Relaxed structures from a DFT study of the reaction SiH3Cl(g) → SiH2Cl* + H* (dissociative adsorption) at the two atoms of one dimer (bare Ge and bare Ge) on clean Ge(001)-2×1

They can include metastable forms and reference structures, such as a clean host or a free molecule. Learned potentials proposed many of the starting structures, and made any amorphous part.

A slab (ClGe112H35Si), relaxed in r2SCAN+rVV10 with the first 64 atoms held:
149
Lattice="16.001 0 0 0 16.001 0 0 0 25" pbc="T T F"
H 2 0.829 6
H 6 0.829 6
H 10.001 0.829 6
H 14.001 0.829 6
H 2 3.171 6
H 6 3.171 6
H 10.001 3.171 6
H 14.001 3.171 6
H 2 4.829 6
H 6 4.829 6
H 10.001 4.829 6
H 14.001 4.829 6
H 2 7.171 6
H 6 7.171 6
H 10.001 7.171 6
H 14.001 7.171 6
H 2 8.83 6
H 6 8.83 6
H 10.001 8.83 6
H 14.001 8.83 6
H 2 11.172 6
H 6 11.172 6
H 10.001 11.172 6
H 14.001 11.172 6
H 2 12.83 6
H 6 12.83 6
H 10.001 12.83 6
H 14.001 12.83 6
H 2 15.172 6
H 6 15.172 6
H 10.001 15.172 6
H 14.001 15.172 6
Ge 2 2 7
Ge 6 2 7
Ge 10.001 2 7
Ge 14.001 2 7
Ge 2 6 7
Ge 6 6 7
Ge 10.001 6 7
Ge 14.001 6 7
Ge 2 10.001 7
Ge 6 10.001 7
Ge 10.001 10.001 7
Ge 14.001 10.001 7
Ge 2 14.001 7
Ge 6 14.001 7
Ge 10.001 14.001 7
Ge 14.001 14.001 7
Ge 0 2 8.414
Ge 4 2 8.414
Ge 8.001 2 8.414
Ge 12.001 2 8.414
Ge 0 6 8.414
Ge 4 6 8.414
Ge 8.001 6 8.414
Ge 12.001 6 8.414
Ge 0 10.001 8.414
Ge 4 10.001 8.414
Ge 8.001 10.001 8.414
Ge 12.001 10.001 8.414
Ge 0 14.001 8.414
Ge 4 14.001 8.414
Ge 8.001 14.001 8.414
Ge 12.001 14.001 8.414
Ge 4.066 0 9.824
Ge 7.988 0 9.825
Ge 12.064 -0.001 9.824
Ge 15.988 0 9.825
Ge 4.014 4.001 9.827
Ge 7.936 4.001 9.826
Ge 12.011 3.999 9.823
Ge 15.937 4 9.823
Ge 4.064 7.999 9.824
Ge 7.987 8 9.824
Ge 12.063 7.999 9.821
Ge 15.988 8.001 9.824
Ge 4.014 12.001 9.825
Ge 7.937 12.001 9.824
Ge 12.016 12.004 9.819
Ge 15.937 12.002 9.821
Ge 2.034 0.002 11.144
Ge 10.033 -0.001 11.147
Ge 1.966 4.003 11.145
Ge 9.968 4.001 11.148
Ge 2.033 8.001 11.144
Ge 10.033 7.997 11.141
Ge 1.966 12.002 11.142
Ge 9.974 12.006 11.137
Ge 6.032 0 11.332
Ge 14.031 -0.001 11.329
Ge 5.97 4.003 11.336
Ge 13.967 3.998 11.325
Ge 6.03 7.997 11.331
Ge 14.03 8 11.325
Ge 5.97 11.999 11.331
Ge 13.968 12.004 11.324
Ge 2.001 2.002 12.535
Ge 10.003 1.998 12.536
Ge 1.999 6.002 12.537
Ge 9.99 6 12.537
Ge 1.994 10.003 12.532
Ge 10.003 10.007 12.513
Ge 1.999 14.002 12.531
Ge 9.997 13.999 12.537
Ge 6.001 2.001 12.794
Ge 14 1.999 12.787
Ge 5.998 6.003 12.804
Ge 13.99 5.997 12.781
Ge 5.996 9.996 12.789
Ge 13.99 10.004 12.778
Ge 6 13.999 12.794
Ge 13.997 14 12.791
Ge 3.913 1.876 14.131
Ge 11.918 1.868 14.129
Ge 0.085 2.129 14.126
Ge 8.09 2.124 14.131
Ge 0.072 5.862 14.119
Ge 8.093 5.861 14.132
Ge 3.908 6.137 14.14
Ge 11.909 6.134 14.123
Ge 3.907 9.874 14.128
Ge 11.908 9.865 14.116
Ge 0.071 10.137 14.116
Ge 8.107 10.124 14.087
Ge 0.085 13.871 14.125
Ge 8.085 13.862 14.137
Ge 3.911 14.134 14.127
Ge 11.91 14.128 14.131
Ge 0.984 0 14.913
Ge 3.011 4.005 14.92
Ge 11.018 3.999 14.903
Ge 0.95 8 14.892
Ge 3.009 12.005 14.911
Ge 11.012 11.993 14.908
Ge 8.988 15.995 14.92
Ge 8.974 7.999 14.966
Ge 3.374 0.003 15.741
Ge 11.38 -0.001 15.743
Ge 0.616 4 15.741
Ge 8.637 3.993 15.744
Ge 3.325 8.009 15.733
Ge 0.617 11.999 15.737
Ge 8.622 11.971 15.727
Ge 11.407 8.002 15.755
H 6.095 9.102 16.687
H 8.308 8.116 16.93
Si 6.925 8.23 17.541
Cl 6.158 6.341 17.601
H 7.088 8.751 18.913

A slab (ClGe112H35Si), relaxed in r2SCAN+rVV10 with the first 64 atoms held:
149
Lattice="16.001 0 0 0 16.001 0 0 0 25" pbc="T T F"
H 2 0.829 6
H 6 0.829 6
H 10.001 0.829 6
H 14.001 0.829 6
H 2 3.171 6
H 6 3.171 6
H 10.001 3.171 6
H 14.001 3.171 6
H 2 4.829 6
H 6 4.829 6
H 10.001 4.829 6
H 14.001 4.829 6
H 2 7.171 6
H 6 7.171 6
H 10.001 7.171 6
H 14.001 7.171 6
H 2 8.83 6
H 6 8.83 6
H 10.001 8.83 6
H 14.001 8.83 6
H 2 11.172 6
H 6 11.172 6
H 10.001 11.172 6
H 14.001 11.172 6
H 2 12.83 6
H 6 12.83 6
H 10.001 12.83 6
H 14.001 12.83 6
H 2 15.172 6
H 6 15.172 6
H 10.001 15.172 6
H 14.001 15.172 6
Ge 2 2 7
Ge 6 2 7
Ge 10.001 2 7
Ge 14.001 2 7
Ge 2 6 7
Ge 6 6 7
Ge 10.001 6 7
Ge 14.001 6 7
Ge 2 10.001 7
Ge 6 10.001 7
Ge 10.001 10.001 7
Ge 14.001 10.001 7
Ge 2 14.001 7
Ge 6 14.001 7
Ge 10.001 14.001 7
Ge 14.001 14.001 7
Ge 0 2 8.414
Ge 4 2 8.414
Ge 8.001 2 8.414
Ge 12.001 2 8.414
Ge 0 6 8.414
Ge 4 6 8.414
Ge 8.001 6 8.414
Ge 12.001 6 8.414
Ge 0 10.001 8.414
Ge 4 10.001 8.414
Ge 8.001 10.001 8.414
Ge 12.001 10.001 8.414
Ge 0 14.001 8.414
Ge 4 14.001 8.414
Ge 8.001 14.001 8.414
Ge 12.001 14.001 8.414
Ge 4.065 0 9.823
Ge 7.988 0 9.824
Ge 12.066 -0.001 9.822
Ge 15.989 0 9.824
Ge 4.012 4 9.826
Ge 7.938 4.001 9.826
Ge 12.014 3.999 9.823
Ge 15.937 4.001 9.824
Ge 4.063 8 9.824
Ge 7.988 8 9.825
Ge 12.063 7.999 9.823
Ge 15.988 8 9.825
Ge 4.011 12.001 9.824
Ge 7.938 12.001 9.824
Ge 12.015 12.003 9.821
Ge 15.935 12.001 9.823
Ge 2.034 0.001 11.144
Ge 1.967 4.002 11.146
Ge 9.971 4 11.145
Ge 2.033 8 11.145
Ge 10.033 7.996 11.145
Ge 1.965 12.001 11.142
Ge 9.973 12.001 11.141
Ge 10.035 15.998 11.142
Ge 6.031 0 11.329
Ge 14.032 -0.001 11.328
Ge 5.969 4.003 11.331
Ge 13.968 4.002 11.329
Ge 6.03 7.998 11.33
Ge 14.029 8 11.328
Ge 5.968 12.002 11.327
Ge 13.968 12.001 11.328
Ge 2.001 2.001 12.535
Ge 10.005 1.996 12.53
Ge 1.999 6.002 12.539
Ge 9.991 5.995 12.536
Ge 1.993 10.001 12.534
Ge 9.998 10.003 12.523
Ge 1.999 14.001 12.531
Ge 9.999 14 12.533
Ge 5.998 2.001 12.788
Ge 14.002 2 12.787
Ge 5.997 6.001 12.799
Ge 13.991 6.002 12.791
Ge 5.993 10.001 12.784
Ge 13.989 10.001 12.787
Ge 5.999 14.001 12.791
Ge 13.998 14.001 12.79
Ge 3.913 1.878 14.13
Ge 11.918 1.868 14.126
Ge 0.085 2.131 14.127
Ge 8.088 2.123 14.118
Ge 0.078 5.871 14.126
Ge 8.092 5.86 14.122
Ge 3.912 6.139 14.139
Ge 11.904 6.139 14.131
Ge 3.908 9.877 14.126
Ge 11.903 9.866 14.126
Ge 0.075 10.133 14.123
Ge 8.093 10.14 14.092
Ge 0.085 13.872 14.126
Ge 8.085 13.868 14.129
Ge 3.911 14.135 14.127
Ge 11.911 14.13 14.129
Ge 0.985 0.001 14.912
Ge 3.014 4.008 14.919
Ge 11.017 3.999 14.901
Ge 0.972 8.004 14.907
Ge 3.01 12.006 14.911
Ge 11.008 11.999 14.907
Ge 8.987 15.998 14.914
Ge 8.947 8.008 14.96
Ge 3.376 0.005 15.741
Ge 11.378 0.001 15.741
Ge 0.62 4.002 15.741
Ge 8.633 3.983 15.731
Ge 3.358 8.014 15.742
Ge 0.619 12.001 15.739
Ge 8.619 11.987 15.729
Ge 11.378 8.006 15.762
H 7.957 8.229 16.769
Cl 6.148 6.198 17.695
H 9.04 6.386 17.928
Si 7.863 7.273 17.942
H 7.777 8.094 19.166

A slab (ClGe112H35Si), relaxed in r2SCAN+rVV10 with the first 64 atoms held:
149
Lattice="16.001 0 0 0 16.001 0 0 0 25" pbc="T T F"
H 2 0.829 6
H 6 0.829 6
H 10.001 0.829 6
H 14.001 0.829 6
H 2 3.171 6
H 6 3.171 6
H 10.001 3.171 6
H 14.001 3.171 6
H 2 4.829 6
H 6 4.829 6
H 10.001 4.829 6
H 14.001 4.829 6
H 2 7.171 6
H 6 7.171 6
H 10.001 7.171 6
H 14.001 7.171 6
H 2 8.83 6
H 6 8.83 6
H 10.001 8.83 6
H 14.001 8.83 6
H 2 11.172 6
H 6 11.172 6
H 10.001 11.172 6
H 14.001 11.172 6
H 2 12.83 6
H 6 12.83 6
H 10.001 12.83 6
H 14.001 12.83 6
H 2 15.172 6
H 6 15.172 6
H 10.001 15.172 6
H 14.001 15.172 6
Ge 2 2 7
Ge 6 2 7
Ge 10.001 2 7
Ge 14.001 2 7
Ge 2 6 7
Ge 6 6 7
Ge 10.001 6 7
Ge 14.001 6 7
Ge 2 10.001 7
Ge 6 10.001 7
Ge 10.001 10.001 7
Ge 14.001 10.001 7
Ge 2 14.001 7
Ge 6 14.001 7
Ge 10.001 14.001 7
Ge 14.001 14.001 7
Ge 0 2 8.414
Ge 4 2 8.414
Ge 8.001 2 8.414
Ge 12.001 2 8.414
Ge 0 6 8.414
Ge 4 6 8.414
Ge 8.001 6 8.414
Ge 12.001 6 8.414
Ge 0 10.001 8.414
Ge 4 10.001 8.414
Ge 8.001 10.001 8.414
Ge 12.001 10.001 8.414
Ge 0 14.001 8.414
Ge 4 14.001 8.414
Ge 8.001 14.001 8.414
Ge 12.001 14.001 8.414
Ge 4.064 0 9.824
Ge 7.989 0 9.826
Ge 12.062 0 9.825
Ge 15.987 0 9.825
Ge 4.013 4 9.825
Ge 7.939 4 9.823
Ge 12.017 3.998 9.821
Ge 15.937 4.001 9.824
Ge 4.063 8 9.824
Ge 7.988 8.001 9.824
Ge 12.061 8 9.823
Ge 15.988 8.001 9.825
Ge 4.013 12.001 9.824
Ge 7.939 12.001 9.823
Ge 12.017 12.003 9.821
Ge 15.937 12.001 9.824
Ge 2.032 0.001 11.145
Ge 1.967 4 11.145
Ge 9.974 3.994 11.139
Ge 2.032 8.001 11.145
Ge 10.031 8 11.146
Ge 1.967 12 11.145
Ge 9.975 12.004 11.137
Ge 10.032 -0.001 11.151
Ge 6.032 0 11.33
Ge 14.029 0 11.33
Ge 5.97 4 11.328
Ge 13.969 4.002 11.33
Ge 6.031 8.001 11.328
Ge 14.028 8.001 11.328
Ge 5.97 12.002 11.328
Ge 13.969 12.001 11.33
Ge 1.998 2 12.536
Ge 9.998 2.001 12.539
Ge 1.998 6.001 12.534
Ge 9.995 5.989 12.52
Ge 1.998 10.001 12.537
Ge 9.993 10.011 12.521
Ge 1.999 14.001 12.533
Ge 9.998 13.996 12.536
Ge 5.999 2.001 12.79
Ge 13.998 2.001 12.791
Ge 5.999 6 12.79
Ge 13.995 6.003 12.791
Ge 5.998 10.002 12.788
Ge 13.993 10 12.789
Ge 5.999 14 12.792
Ge 13.998 14.002 12.792
Ge 3.913 1.873 14.129
Ge 11.911 1.875 14.132
Ge 0.084 2.129 14.129
Ge 8.083 2.13 14.133
Ge 0.084 5.872 14.128
Ge 8.1 5.855 14.1
Ge 3.913 6.131 14.129
Ge 11.9 6.131 14.121
Ge 3.914 9.874 14.129
Ge 11.9 9.877 14.12
Ge 0.081 10.129 14.129
Ge 8.098 10.145 14.1
Ge 0.086 13.872 14.128
Ge 8.085 13.868 14.133
Ge 3.911 14.131 14.128
Ge 11.911 14.132 14.132
Ge 0.984 0 14.915
Ge 8.986 0 14.917
Ge 3.014 4.002 14.916
Ge 11.007 4.003 14.916
Ge 0.984 8.001 14.917
Ge 3.013 12.002 14.915
Ge 11.007 12.004 14.918
Ge 8.941 8.001 14.957
Ge 3.375 0.001 15.741
Ge 11.375 0.003 15.741
Ge 0.622 4.001 15.741
Ge 8.616 4.008 15.74
Ge 3.379 8.002 15.743
Ge 11.38 8.005 15.735
Ge 0.621 12.001 15.741
Ge 8.615 11.991 15.743
H 8.061 8.011 16.722
Si 8.705 7.953 18.107
H 9.49 6.712 18.208
H 9.486 9.185 18.305
Cl 7.122 7.9 19.397
